Relaxed point defects in BaSiO3 (P212121)

Each is one defect in a periodic cell, named by the atoms that it adds and removes. Nearby atoms may have rearranged, and its site needn't be the most stable one. Unless it was free, the lattice is the bulk crystal's, which may come from another functional.

One O vacancy (Ba16O47Si16, charge +2), loosely relaxed in r2SCAN:
79
Lattice="9.1779 -5.6175 0 -9.1779 -5.6175 0 0 0 -12.4751" pbc="T T T"
O -3.115 -7.311 -12.014
O 6.153 -7.157 -11.968
O -0.543 -2.63 -12.004
O 1.508 -7.023 -11.927
O 1.57 -1.115 -11.906
Si 3.121 -7.26 -11.582
Si -6.043 -7.201 -11.602
Si -1.518 -7.184 -11.55
Si -1.473 -1.27 -11.615
O 3.206 -3.183 -11.494
O 3.327 -8.803 -11.21
O -1.169 -8.577 -10.837
Ba -3.687 -4.594 -10.689
Ba 5.552 -4.353 -10.717
Ba 1.008 -10.021 -10.598
O -1.294 -5.911 -10.595
O 3.507 -6.174 -10.471
Ba 1.134 -4.644 -10.501
O -5.6 -6.332 -10.34
O 7.92 -6.211 -10.217
O -3.424 -3.397 -8.378
O -3.49 -9.063 -8.285
O 1.141 -9.004 -8.242
Ba -1.101 -7.354 -8.207
O 1.241 -3.289 -8.2
Ba 3.607 -7.308 -8.074
O 1.199 -5.944 -8.01
Ba -5.699 -7.344 -7.913
Ba -1.017 -1.692 -7.845
O -3.443 -6.002 -7.493
O -7.972 -5.953 -7.254
O 5.854 -6.02 -7.308
Si 1.507 -4.562 -7.255
Si -3.119 -4.457 -7.215
Si 6.069 -4.444 -7.094
Si 1.481 -10.004 -7.042
O -1.487 -4.367 -6.904
O 3.108 -4.593 -6.787
O -1.505 -9.787 -6.714
O -6.081 -4.181 -6.719
O 0.79 -4.461 -5.769
O -3.757 -3.981 -5.745
O 5.352 -4.005 -5.658
O 0.803 -9.522 -5.602
Si -0.8 -4.152 -5.408
Si 3.721 -4.1 -5.313
Si -0.812 -9.599 -5.215
Si -5.348 -4.002 -5.245
O -0.968 -2.62 -4.959
O 3.281 -2.602 -4.963
O 3.529 -8.205 -4.557
Ba -3.433 -6.849 -4.634
O -1.158 -8.204 -4.519
Ba 5.866 -6.798 -4.518
Ba 1.201 -1.123 -4.408
Ba 1.249 -6.824 -4.255
O -1.237 -5.248 -4.331
O -5.623 -5.228 -4.244
O 3.513 -5.196 -4.17
O 8.102 -5.233 -4.243
O -3.569 -7.76 -2.156
O -3.339 -2.19 -2.061
Ba -1.455 -9.382 -2.007
Ba -1.232 -4.093 -2.034
Ba 3.303 -3.898 -1.864
Ba -5.589 -3.818 -1.946
O 0.911 -2.21 -1.871
O 1.128 -8.271 -1.829
O 1.108 -5.559 -1.706
O 5.633 -5.181 -1.208
O -3.39 -5.191 -1.146
Si 0.817 -6.951 -0.96
Si -3.788 -6.731 -0.956
Si 5.416 -6.741 -0.951
O -0.798 -6.98 -0.556
O 3.816 -6.96 -0.585
O -5.399 -6.716 -0.574
Si 0.467 -1.631 -0.486
O 8.493 -6.032 -0.384

One O vacancy (Ba16O47Si16), loosely relaxed in r2SCAN:
79
Lattice="9.1779 -5.6175 0 -9.1779 -5.6175 0 0 0 -12.4751" pbc="T T T"
O -3.106 -7.224 -11.952
O 1.488 -7.156 -11.944
O 6.075 -7.164 -11.934
O 1.49 -1.574 -11.921
Si -6.063 -7.312 -11.571
Si -1.484 -7.314 -11.581
Si 3.106 -7.281 -11.56
Si -1.486 -1.68 -11.554
O -1.165 -8.854 -11.275
O 3.401 -8.834 -11.292
O -1.196 -3.233 -11.282
O 3.407 -3.246 -11.297
Ba 1.059 -10.19 -10.669
Ba -3.541 -4.573 -10.703
Ba 1.051 -4.561 -10.686
Ba 5.654 -4.554 -10.696
O -5.747 -6.258 -10.409
O 8.002 -6.255 -10.381
O -1.188 -6.239 -10.431
O 3.409 -6.246 -10.379
O -3.467 -9.083 -8.316
O 1.112 -9.065 -8.294
O -3.485 -3.458 -8.311
O 1.172 -3.417 -8.318
Ba -1.069 -7.38 -8.051
Ba -5.683 -7.355 -8.018
Ba 3.478 -7.416 -8.012
Ba -1.089 -1.736 -8
O 5.711 -6.065 -7.387
O -8.031 -6.046 -7.386
O -3.431 -6.05 -7.411
O 1.172 -6.016 -7.445
Si 1.476 -4.472 -7.154
Si 6.057 -4.514 -7.156
Si -3.16 -4.493 -7.138
Si 1.299 -10.085 -7.049
O -1.493 -10.056 -6.864
O -1.54 -4.353 -6.765
O 3.093 -4.364 -6.762
O -6.263 -4.293 -6.615
O -3.855 -4.066 -5.687
O 0.779 -4.014 -5.707
O 5.426 -4.037 -5.685
Si -0.543 -9.587 -5.547
O -0.849 -8.019 -5.255
Si -0.841 -3.937 -5.314
Si 3.803 -3.908 -5.329
Si -5.449 -3.932 -5.223
O 3.531 -2.352 -5.079
O -1.15 -2.403 -4.975
O 3.488 -8.004 -4.858
Ba -3.268 -6.739 -4.52
Ba 1.276 -6.566 -4.387
Ba 5.835 -6.631 -4.431
Ba 1.291 -1.129 -4.438
O -0.814 -10.564 -4.288
O -1.12 -5.019 -4.168
O -5.728 -5.017 -4.082
O 3.491 -4.938 -4.147
O -3.451 -7.771 -2.116
O 1.119 -7.819 -2.079
O -3.471 -2.187 -2.072
O 1.117 -2.196 -2.056
Ba -1.187 -9.483 -1.869
Ba -5.823 -3.851 -1.756
Ba -1.252 -3.856 -1.791
Ba 3.364 -3.857 -1.752
O 1.103 -5.21 -1.266
O 5.732 -5.196 -1.252
O -8.065 -5.202 -1.185
O -3.473 -5.186 -1.155
Si -3.77 -6.744 -0.929
Si 0.807 -6.749 -0.931
Si 5.41 -6.732 -0.923
Si 0.813 -1.131 -0.901
O -5.394 -6.873 -0.558
O -0.812 -6.868 -0.562
O 3.79 -6.81 -0.533
O -0.809 -1.238 -0.535

One O vacancy (Ba16O47Si16, charge +1, atomic moments summing to 0.4 μB), relaxed in r2SCAN:
79
Lattice="9.1779 -5.6175 0 -9.1779 -5.6175 0 0 0 -12.4751" pbc="T T T"
O -3.115 -7.291 -11.967
O 6.094 -7.239 -11.951
O 1.493 -6.996 -11.93
O 1.492 -1.375 -11.936
Si -6.07 -7.279 -11.569
Si -1.495 -7.315 -11.557
Si 3.092 -7.303 -11.58
Si -1.464 -1.66 -11.572
O 3.287 -8.882 -11.364
O -1.066 -3.2 -11.393
O -1.124 -8.85 -11.285
O 3.288 -3.234 -11.318
Ba -3.541 -4.532 -10.721
Ba 5.632 -4.549 -10.686
Ba 1.028 -4.636 -10.47
Ba 1.028 -10.197 -10.449
O -5.697 -6.253 -10.406
O 3.495 -6.301 -10.401
O -1.26 -6.246 -10.39
O 7.97 -6.249 -10.379
O -3.399 -9.052 -8.319
O -3.437 -3.436 -8.348
O 1.196 -8.865 -8.194
O 1.231 -3.237 -8.19
Ba -5.631 -7.339 -8.01
Ba -1.08 -7.307 -7.973
Ba 3.541 -7.3 -7.971
Ba -1.063 -1.713 -7.98
O 1.17 -5.883 -7.819
O -7.983 -5.891 -7.669
O -3.436 -6.012 -7.364
O 5.798 -6.02 -7.38
Si -3.128 -4.453 -7.152
Si 1.501 -4.454 -7.186
Si 1.5 -10.03 -7.14
Si 6.091 -4.464 -7.133
O -1.469 -9.953 -6.753
O 3.111 -4.482 -6.762
O -1.495 -4.358 -6.818
O -6.067 -4.35 -6.741
O 0.799 -4.233 -5.698
O 5.407 -3.996 -5.689
O -3.778 -3.945 -5.7
O 0.822 -9.768 -5.649
Si -0.789 -9.572 -5.28
Si -0.813 -3.977 -5.35
Si 3.782 -3.961 -5.325
Si -5.393 -3.931 -5.279
O -1.024 -2.408 -5.082
O 3.42 -2.418 -5.087
O -1.042 -8.025 -4.949
O 3.435 -8.038 -4.881
Ba -3.364 -6.701 -4.518
Ba 5.849 -6.706 -4.489
Ba 1.252 -1.101 -4.52
Ba 1.248 -6.652 -4.248
O -5.653 -5.046 -4.155
O -1.199 -4.998 -4.183
O 3.522 -5.001 -4.138
O 8.05 -5.02 -4.13
O -3.502 -7.809 -2.117
O -3.451 -2.207 -2.085
O 1.098 -2.229 -2.061
O 1.068 -8.135 -1.882
Ba -1.385 -9.432 -1.818
Ba -1.231 -3.96 -1.786
Ba 3.339 -3.939 -1.757
Ba -5.705 -3.844 -1.819
O 1.112 -5.449 -1.648
O -3.467 -5.227 -1.161
O 5.685 -5.219 -1.175
Si 0.792 -6.855 -0.947
Si -3.789 -6.779 -0.925
Si 5.408 -6.775 -0.917
Si 0.792 -1.159 -0.928
O -5.413 -6.868 -0.569
O 3.786 -6.893 -0.567
O -0.818 -6.813 -0.528
O -0.805 -1.068 -0.545

One O vacancy (Ba16O47Si16, charge -2), loosely relaxed in r2SCAN:
79
Lattice="9.1779 -5.6175 0 -9.1779 -5.6175 0 0 0 -12.4751" pbc="T T T"
O -3.074 -7.265 -11.917
O 1.502 -7.165 -11.892
O 6.095 -7.186 -11.933
O 1.484 -1.542 -11.908
Si -6.092 -7.267 -11.583
Si -1.435 -1.624 -11.615
Si -1.466 -7.28 -11.479
Si 3.103 -7.274 -11.48
O -1.139 -3.19 -11.409
O 3.442 -3.206 -11.352
O -1.167 -8.723 -10.863
O 3.393 -8.741 -10.917
Ba -3.514 -4.503 -10.799
Ba 5.659 -4.509 -10.77
Ba 1.087 -4.448 -10.784
Ba 1.052 -10.296 -10.541
O -1.198 -6.073 -10.457
O -5.696 -6.263 -10.386
O 7.973 -6.272 -10.357
O 3.42 -6.101 -10.434
O -3.504 -9.078 -8.352
O -3.386 -3.49 -8.356
O 1.144 -3.429 -8.318
O 1.216 -8.944 -8.213
Ba -1.036 -7.391 -8.127
Ba 3.531 -7.43 -8.121
Ba -5.658 -7.344 -8.012
Ba -1.076 -1.755 -8.002
O -8.038 -5.984 -7.634
O 1.219 -6.035 -7.48
O -3.388 -6.078 -7.416
O 5.741 -6.058 -7.433
Si 1.473 -10.112 -7.159
Si -3.09 -4.525 -7.172
Si 1.481 -4.49 -7.167
Si 6.029 -4.498 -7.192
O -1.513 -9.978 -6.884
O -6.085 -4.505 -6.768
O -1.478 -4.395 -6.784
O 3.09 -4.308 -6.782
O 0.761 -9.782 -5.698
O 0.801 -4.101 -5.695
O -3.775 -4.042 -5.735
O 5.385 -4.043 -5.725
Si -0.868 -9.561 -5.397
Si -5.394 -3.973 -5.342
Si -0.811 -3.97 -5.317
Si 3.775 -3.942 -5.31
O -1.087 -7.987 -5.174
O 3.432 -8.039 -5.147
O -1.121 -2.43 -5.01
O 3.495 -2.42 -4.915
Ba 1.236 -6.726 -4.454
Ba 5.779 -6.698 -4.463
Ba -3.323 -6.693 -4.426
Ba 1.202 -1.025 -4.354
O 7.861 -4.964 -4.266
O -5.641 -5.013 -4.162
O -1.121 -5.023 -4.155
O 3.465 -5.045 -4.192
O -3.47 -7.81 -2.076
O 1.155 -7.84 -2.072
O -3.426 -2.159 -2.093
O 1.153 -2.233 -1.963
Ba 3.312 -3.791 -1.813
Ba -1.164 -3.732 -1.798
Ba -1.101 -9.669 -1.736
Ba -6.044 -4.071 -1.705
O 1.067 -5.265 -1.224
O -3.362 -5.221 -1.148
O 5.585 -5.208 -1.149
Si 0.888 -0.827 -1.07
Si -3.725 -6.762 -0.897
Si 0.817 -6.813 -0.89
Si 5.375 -6.78 -0.902
O -0.797 -1.055 -0.554
O -0.777 -7.044 -0.492
O 3.782 -7.041 -0.502
O -5.355 -6.793 -0.539

One O vacancy (Ba16O47Si16, charge -1, atomic moments summing to 0.3 μB), loosely relaxed in r2SCAN:
79
Lattice="9.1779 -5.6175 0 -9.1779 -5.6175 0 0 0 -12.4751" pbc="T T T"
O 1.496 -1.451 -11.987
O -3.083 -7.266 -11.924
O 1.497 -7.194 -11.898
O 6.103 -7.175 -11.942
Si -6.086 -7.247 -11.613
Si -1.432 -1.612 -11.617
Si -1.473 -7.29 -11.483
Si 3.1 -7.286 -11.483
O -1.112 -3.173 -11.421
O 3.383 -3.194 -11.379
O 3.405 -8.76 -10.942
O -1.183 -8.745 -10.888
Ba -3.497 -4.501 -10.76
Ba 1.071 -4.502 -10.745
Ba 5.632 -4.517 -10.728
Ba 1.046 -10.242 -10.547
O -1.201 -6.088 -10.456
O 7.991 -6.251 -10.372
O -5.713 -6.25 -10.412
O 3.406 -6.114 -10.433
O -3.481 -9.073 -8.334
O -3.398 -3.478 -8.336
O 1.155 -3.427 -8.326
O 1.212 -8.962 -8.205
Ba -1.042 -7.4 -8.106
Ba 3.53 -7.431 -8.102
Ba -5.646 -7.348 -8.032
Ba -1.085 -1.753 -8.016
O -8.025 -5.997 -7.629
O 1.211 -6.032 -7.462
O -3.386 -6.071 -7.413
O 5.737 -6.054 -7.419
Si -3.093 -4.517 -7.158
Si 1.484 -4.484 -7.168
Si 6.037 -4.498 -7.173
Si 1.479 -10.125 -7.143
O -1.509 -9.999 -6.838
O -1.478 -4.382 -6.783
O 3.096 -4.313 -6.785
O -6.081 -4.507 -6.748
O 0.775 -9.802 -5.675
O -3.777 -4.051 -5.712
O 0.809 -4.067 -5.7
O 5.389 -4.032 -5.708
Si -0.849 -9.571 -5.365
Si -5.396 -3.97 -5.324
Si -0.807 -3.954 -5.321
Si 3.773 -3.937 -5.313
O -1.072 -8 -5.137
O 3.437 -8.037 -5.118
O -1.113 -2.409 -5.017
O 3.485 -2.407 -4.938
Ba -3.316 -6.691 -4.451
Ba 5.787 -6.696 -4.477
Ba 1.234 -6.696 -4.436
Ba 1.223 -1.074 -4.415
O -1.113 -5.015 -4.164
O 3.467 -5.034 -4.188
O 7.919 -4.963 -4.2
O -5.663 -4.991 -4.126
O 1.145 -7.898 -2.068
O -3.436 -7.813 -2.079
O -3.453 -2.168 -2.093
O 1.086 -2.25 -2.019
Ba -1.198 -9.614 -1.752
Ba -1.189 -3.777 -1.81
Ba 3.3 -3.815 -1.823
Ba -5.928 -4.007 -1.702
O 1.075 -5.299 -1.245
O 5.586 -5.203 -1.163
O -3.376 -5.212 -1.148
Si 0.874 -0.899 -1.066
Si -3.716 -6.76 -0.908
Si 0.817 -6.846 -0.903
Si 5.373 -6.773 -0.907
O -5.352 -6.795 -0.572
O -0.796 -1.031 -0.562
O -0.783 -7.051 -0.498
O 3.78 -7.031 -0.503

In in place of one Si atom (Ba16InO48Si15, charge -1), loosely relaxed in r2SCAN:
80
Lattice="9.1779 -5.6175 0 -9.1779 -5.6175 0 0 0 -12.4751" pbc="T T T"
O 6.031 -7.16 -11.962
O -3.187 -7.24 -11.875
O 1.45 -1.597 -11.928
Si -1.515 -7.282 -11.614
O 1.507 -7.309 -11.58
Si -1.538 -1.653 -11.554
Si -6.112 -7.277 -11.538
Si 3.134 -7.329 -11.394
O -1.197 -8.821 -11.269
O -1.236 -3.18 -11.179
O 3.399 -3.187 -11.211
O 3.541 -8.842 -11.059
Ba 5.638 -4.509 -10.76
Ba 1.069 -10.095 -10.707
Ba 1.056 -4.591 -10.738
Ba -3.501 -4.619 -10.647
O -5.826 -6.213 -10.377
O -1.217 -6.228 -10.435
O 7.953 -6.185 -10.421
O 3.563 -6.201 -10.337
O -3.406 -9.092 -8.323
O 1.209 -9.045 -8.29
O -3.365 -3.439 -8.28
O 1.194 -3.409 -8.315
Ba -5.636 -7.404 -8.058
Ba -1.032 -7.413 -8.113
Ba -1.056 -1.783 -8.081
Ba 3.584 -7.412 -8.033
O -8.005 -6.051 -7.458
O -3.372 -6.066 -7.528
O 1.201 -6.026 -7.5
O 5.788 -6.073 -7.397
Si 1.504 -10.131 -7.16
Si -3.059 -4.538 -7.162
Si 1.501 -4.486 -7.177
Si 6.088 -4.52 -7.155
O -1.463 -10.031 -6.805
O -6.05 -4.462 -6.785
O -1.446 -4.445 -6.77
O 3.122 -4.379 -6.791
O 0.827 -9.679 -5.703
O -3.741 -4.16 -5.694
O 0.836 -4.06 -5.707
O 5.417 -4.052 -5.7
Si -0.802 -9.555 -5.354
Si -5.359 -3.979 -5.347
Si -0.782 -3.959 -5.32
Si 3.793 -3.958 -5.327
O 3.56 -8.029 -5.155
O -1.118 -8.001 -5.133
O -1.108 -2.41 -5.066
O 3.493 -2.418 -4.996
Ba 1.278 -6.772 -4.645
Ba -3.314 -6.694 -4.463
Ba 1.23 -1.054 -4.548
Ba 5.836 -6.666 -4.438
O -5.692 -4.99 -4.154
O 3.478 -5.027 -4.18
O 8.054 -4.965 -4.171
O -1.078 -4.99 -4.132
O 1.202 -8.089 -2.483
O -3.523 -7.751 -2.07
O -3.581 -2.194 -2.084
O 1.128 -1.967 -2.143
Ba 3.317 -3.715 -1.855
Ba -1.233 -9.423 -1.774
Ba -5.85 -3.933 -1.747
Ba -1.239 -3.885 -1.708
O 5.578 -5.209 -1.248
In 1.045 -6.713 -1.061
O -3.483 -5.179 -1.111
O -8.141 -5.107 -0.991
O 1.158 -4.725 -0.971
Si 5.294 -6.753 -0.921
Si -3.792 -6.731 -0.864
Si 0.772 -1.066 -0.875
O -1 -6.853 -0.626
O 3.677 -6.932 -0.479
O -5.433 -6.809 -0.516
O -0.848 -1.274 -0.548

In in place of one Si atom (Ba16InO48Si15, charge +1), loosely relaxed in r2SCAN:
80
Lattice="9.1779 -5.6175 0 -9.1779 -5.6175 0 0 0 -12.4751" pbc="T T T"
O -3.032 -7.136 -12.061
O -3.085 -1.954 -12.12
O -0.643 -8.291 -11.977
O 1.496 -1.32 -11.904
Si -6.091 -7.317 -11.598
Si -1.463 -6.892 -11.63
Si -1.573 -1.603 -11.536
O 3.189 -3.287 -11.365
O 3.336 -8.964 -11.296
Si 3.369 -7.347 -11.294
O 1.819 -6.815 -11.113
Ba 5.557 -4.375 -10.811
O 7.759 -5.875 -10.668
O -1.19 -2.904 -10.678
Ba 1.07 -10.167 -10.475
Ba -3.551 -4.469 -10.544
O -5.614 -6.338 -10.427
Ba 0.868 -4.419 -10.399
O 4.262 -6.562 -10.237
O -1.434 -6.325 -10.146
O -3.431 -9.039 -8.418
O -3.565 -3.395 -8.199
O 1.135 -3.097 -8.184
Ba -1.19 -1.608 -8.203
O 1.252 -8.794 -8.108
Ba -5.609 -7.232 -8
O -8.067 -5.816 -8.033
Ba 3.483 -7.23 -7.879
Ba -1.058 -7.292 -7.84
O 1.144 -5.732 -7.58
O -3.311 -5.978 -7.309
O 5.702 -5.951 -7.259
Si 1.475 -10.107 -7.213
Si 6.033 -4.389 -7.173
Si 1.455 -4.231 -7.109
Si -3.126 -4.408 -7.043
O -1.509 -9.929 -6.867
O -6.106 -4.651 -6.753
O 3.074 -4.124 -6.758
O -1.528 -4.063 -6.716
O 5.391 -3.734 -5.782
O 0.753 -9.999 -5.725
O -3.833 -4.072 -5.58
O 0.79 -3.926 -5.622
Si -0.843 -9.692 -5.36
Si -5.481 -4.051 -5.319
Si 3.812 -3.895 -5.285
O 3.335 -8.121 -5.189
Si -0.824 -3.931 -5.217
O -1.033 -8.156 -4.954
Ba 1.208 -6.705 -4.717
Ba 5.73 -6.827 -4.562
O 3.424 -2.503 -4.598
O -1.13 -2.535 -4.505
Ba -3.351 -6.739 -4.397
O -1.119 -5.198 -4.288
O 3.619 -5.167 -4.341
O 7.897 -5.158 -4.272
Ba 1.205 -1.122 -4.22
O -5.782 -5.059 -4.121
O 1.348 -7.781 -2.3
O 1.537 -6.22 -2.241
O -3.728 -2.291 -2.176
O -3.486 -8.094 -2.051
Ba 3.389 -4.014 -1.959
Ba -1.436 -3.833 -1.981
Ba -1.351 -9.738 -1.896
O 1.13 -2.565 -1.843
Ba -5.798 -4.07 -1.737
O -8.157 -5.486 -1.644
O -3.506 -5.436 -1.638
O 5.686 -5.368 -1.151
Si -3.795 -6.89 -1.042
Si 5.295 -6.907 -0.941
Si 0.79 -1.291 -0.927
O -5.389 -6.938 -0.588
O -0.811 -1.417 -0.524
In 0.902 -7.028 -0.421
O 3.712 -6.917 -0.405
O -0.754 -5.763 -0.137

In in place of one Si atom (Ba16InO48Si15, atomic moments summing to 0.9 μB), relaxed in r2SCAN:
80
Lattice="9.1779 -5.6175 0 -9.1779 -5.6175 0 0 0 -12.4751" pbc="T T T"
O 6.012 -7.145 -11.973
O -3.163 -7.228 -11.884
O 1.445 -1.573 -11.922
Si -6.111 -7.279 -11.554
Si -1.496 -7.274 -11.618
O 1.511 -7.285 -11.585
Si -1.558 -1.646 -11.558
Si 3.144 -7.31 -11.388
O -1.176 -8.821 -11.319
O 3.386 -3.203 -11.282
O -1.253 -3.174 -11.188
O 3.534 -8.825 -11.041
Ba 1.06 -10.121 -10.679
Ba 1.041 -4.551 -10.722
Ba 5.637 -4.497 -10.745
Ba -3.501 -4.629 -10.607
O -5.811 -6.236 -10.381
O -1.188 -6.23 -10.438
O 7.938 -6.177 -10.427
O 3.557 -6.176 -10.338
O -3.399 -9.074 -8.32
O 1.221 -9.032 -8.276
O -3.355 -3.413 -8.258
O 1.18 -3.418 -8.323
Ba -1.031 -7.403 -8.093
Ba -1.073 -1.77 -8.076
Ba -5.629 -7.376 -8.044
Ba 3.597 -7.42 -8.033
O -3.357 -6.048 -7.57
O -8.018 -6.048 -7.482
O 5.778 -6.054 -7.389
O 1.218 -6.018 -7.438
Si 1.505 -10.136 -7.158
Si -3.051 -4.531 -7.157
Si 1.504 -4.463 -7.159
Si 6.088 -4.503 -7.15
O -1.462 -10.021 -6.801
O -6.049 -4.5 -6.78
O -1.44 -4.446 -6.755
O 3.122 -4.323 -6.785
O 0.83 -9.696 -5.698
O -3.743 -4.191 -5.686
O 0.838 -4.024 -5.696
O 5.418 -4.025 -5.695
Si -0.797 -9.567 -5.345
Si -5.362 -4.001 -5.345
Si -0.781 -3.968 -5.3
Si 3.797 -3.957 -5.31
O 3.554 -8.048 -5.171
O -1.1 -8.012 -5.11
O -1.129 -2.433 -5.002
O 3.494 -2.436 -4.902
Ba 1.282 -6.767 -4.681
Ba -3.302 -6.713 -4.473
Ba 5.821 -6.675 -4.458
Ba 1.217 -1.071 -4.539
O 3.483 -5.061 -4.195
O 8.053 -4.982 -4.168
O -5.696 -5.001 -4.143
O -1.053 -5.029 -4.132
O 1.215 -8.107 -2.503
O -3.515 -7.759 -2.061
O -3.604 -2.206 -2.084
O 1.132 -2 -2.113
Ba 3.37 -3.693 -1.901
Ba -1.29 -9.464 -1.776
Ba -1.303 -3.84 -1.774
Ba -5.8 -3.978 -1.74
O 5.56 -5.212 -1.28
In 1.065 -6.763 -1.052
O -3.47 -5.179 -1.123
O -8.149 -5.105 -1.01
O 1.133 -4.757 -1.043
Si 5.275 -6.751 -0.934
Si -3.787 -6.726 -0.864
Si 0.76 -1.065 -0.868
O -0.971 -6.822 -0.633
O -0.858 -1.265 -0.552
O 3.653 -6.925 -0.489
O -5.428 -6.793 -0.526

Al in place of one Si atom (AlBa16O48Si15, charge +1), loosely relaxed in r2SCAN:
80
Lattice="9.1779 -5.6175 0 -9.1779 -5.6175 0 0 0 -12.4751" pbc="T T T"
O -3.162 -7.319 -11.928
O 6.066 -7.304 -11.932
O 1.47 -1.286 -11.935
O 1.502 -7.101 -11.689
Si -6.122 -7.297 -11.618
Si -1.532 -7.323 -11.569
Si -1.488 -1.699 -11.561
Si 3.123 -7.321 -11.401
O 3.198 -3.269 -11.437
O -1.081 -3.241 -11.373
O -1.116 -8.857 -11.334
O 3.349 -8.856 -10.998
Ba -3.516 -4.575 -10.661
Ba 5.585 -4.513 -10.734
Ba 1.02 -10.232 -10.4
O -5.672 -6.334 -10.423
O -1.266 -6.263 -10.401
O 7.92 -6.285 -10.361
Ba 1.024 -4.595 -10.414
O 3.534 -6.193 -10.346
O -3.401 -9.026 -8.374
O -3.392 -3.407 -8.301
O 1.167 -3.196 -8.238
O 1.238 -8.819 -8.095
Ba 3.57 -7.374 -8.006
Ba -1.057 -7.33 -7.998
Ba -5.62 -7.245 -7.997
Ba -1.104 -1.631 -7.929
O -8.022 -5.856 -7.833
O 1.217 -5.821 -7.592
O -3.336 -5.997 -7.413
O 5.695 -5.962 -7.313
Si 6.048 -4.408 -7.153
Si 1.495 -10.075 -7.137
Si -3.062 -4.444 -7.127
Si 1.5 -4.308 -7.139
O -1.495 -9.977 -6.812
O -1.452 -4.258 -6.751
O 3.109 -4.157 -6.763
O -6.073 -4.549 -6.714
O -3.761 -4.026 -5.678
O 0.826 -3.994 -5.653
O 5.411 -3.799 -5.737
O 0.783 -9.884 -5.649
Si -0.83 -9.581 -5.337
Si -5.383 -3.968 -5.31
Si -0.791 -3.897 -5.266
Si 3.809 -3.861 -5.286
O -1.018 -8.007 -5.101
O 3.434 -8.039 -5.134
O -1.086 -2.379 -4.849
Ba 1.261 -6.639 -4.7
O 3.443 -2.409 -4.715
Ba -3.297 -6.707 -4.468
Ba 5.765 -6.695 -4.488
O 3.58 -5.066 -4.261
O -1.109 -5.019 -4.17
O 7.915 -4.957 -4.162
Ba 1.239 -1.015 -4.223
O -5.635 -4.973 -4.091
O 1.399 -7.629 -2.228
O -3.484 -7.878 -2.075
O 1.464 -6.059 -2.101
O -3.534 -2.248 -2.072
Ba 3.401 -3.851 -1.915
O 1.028 -2.429 -1.876
Ba -1.374 -3.829 -1.836
Ba -1.395 -9.649 -1.739
Ba -5.75 -4.014 -1.698
O -8.105 -5.346 -1.645
O -3.457 -5.274 -1.176
O 5.581 -5.289 -1.161
Si -3.79 -6.82 -0.911
Si 5.327 -6.849 -0.872
Si 0.757 -1.144 -0.943
Al 0.783 -6.929 -0.735
O -5.425 -6.867 -0.601
O -0.898 -6.8 -0.549
O -0.853 -1.11 -0.522
O 3.737 -7.047 -0.45

Al in place of one Si atom (AlBa16O48Si15, atomic moments summing to 0.8 μB), loosely relaxed in r2SCAN:
80
Lattice="9.1779 -5.6175 0 -9.1779 -5.6175 0 0 0 -12.4751" pbc="T T T"
O -3.152 -7.335 -11.91
O 6.076 -7.299 -11.937
O 1.48 -1.334 -11.928
O 1.514 -7.029 -11.787
Si -6.108 -7.305 -11.585
Si -1.511 -7.304 -11.55
Si 3.109 -7.3 -11.491
Si -1.483 -1.691 -11.544
O -1.105 -8.84 -11.303
O 3.232 -3.267 -11.349
O -1.086 -3.226 -11.298
O 3.331 -8.864 -11.186
Ba -3.532 -4.557 -10.689
Ba 5.624 -4.524 -10.746
Ba 1.033 -10.204 -10.465
O -5.676 -6.303 -10.413
O -1.285 -6.26 -10.352
O 7.923 -6.25 -10.365
O 3.562 -6.248 -10.367
Ba 1.026 -4.641 -10.442
O -3.429 -9.055 -8.37
O -3.421 -3.412 -8.322
O 1.185 -3.205 -8.192
O 1.232 -8.82 -8.143
Ba -5.639 -7.29 -8.005
Ba -1.055 -7.318 -7.983
Ba 3.558 -7.328 -7.99
Ba -1.08 -1.657 -7.96
O -8 -5.854 -7.844
O 1.217 -5.847 -7.711
O -3.389 -6.004 -7.383
O 5.73 -5.984 -7.284
Si 1.501 -10.061 -7.17
Si -3.097 -4.446 -7.144
Si 1.5 -4.376 -7.15
Si 6.052 -4.42 -7.144
O -1.493 -9.949 -6.811
O -1.474 -4.314 -6.794
O -6.071 -4.489 -6.737
O 3.108 -4.282 -6.742
O 0.789 -9.877 -5.684
O 0.806 -4.152 -5.662
O -3.772 -3.977 -5.698
O 5.404 -3.819 -5.729
Si -0.813 -9.567 -5.338
Si -5.393 -3.951 -5.308
Si -0.808 -3.92 -5.316
Si 3.801 -3.9 -5.278
O -1.001 -7.992 -5.098
O 3.415 -8.031 -5.074
O -1.025 -2.356 -5.041
O 3.409 -2.424 -4.8
Ba -3.332 -6.702 -4.467
Ba 5.817 -6.712 -4.452
Ba 1.265 -6.643 -4.426
O 3.602 -5.07 -4.21
O -1.211 -4.966 -4.178
O 7.943 -4.956 -4.169
Ba 1.244 -1.007 -4.213
O -5.632 -4.999 -4.124
O 1.14 -8.005 -2.121
O -3.451 -7.83 -2.083
O -3.466 -2.257 -2.074
O 1.211 -5.5 -1.89
O 1.039 -2.44 -1.892
Ba -1.275 -9.551 -1.751
Ba 3.379 -3.898 -1.846
Ba -5.799 -3.956 -1.721
Ba -1.256 -3.981 -1.748
O -8.083 -5.385 -1.623
O 5.671 -5.274 -1.176
O -3.491 -5.252 -1.097
Si -3.779 -6.815 -0.887
Al 0.794 -6.843 -0.879
Si 5.384 -6.832 -0.901
Si 0.77 -1.18 -0.937
O -5.414 -6.923 -0.579
O 3.771 -6.964 -0.52
O -0.9 -6.744 -0.5
O -0.832 -1.141 -0.506
